Relaxed crystal structures

LiSiB (F-43m), no spin, relaxed in r2SCAN:
{"group": "F-43m", "cell": {"a": 5.114}, "sites": [["Li", "4b", 0.5, 0.5, 0.5], ["B", "4a", 0, 0, 0], ["Si", "4c", 0.25, 0.25, 0.25]]}

MnAlSi (P4/mmm), no spin, relaxed in r2SCAN:
{"group": "P4/mmm", "cell": {"a": 3.029, "c": 7.784}, "sites": [["Mn", "1a", 0, 0, 0], ["Mn", "1d", 0.5, 0.5, 0.5], ["Si", "2h", 0.5, 0.5, 0.1611], ["Al", "2g", 0, 0, 0.3414]]}

LiSiB (Pnma), no spin, relaxed in r2SCAN:
{"group": "Pnma", "cell": {"a": 6.096, "b": 3.458, "c": 6.034}, "sites": [["Li", "4c", 0.0326, 0.75, 0.3357], ["Si", "4c", 0.344, 0.25, 0.4174], ["B", "4c", 0.1948, 0.25, 0.106]]}
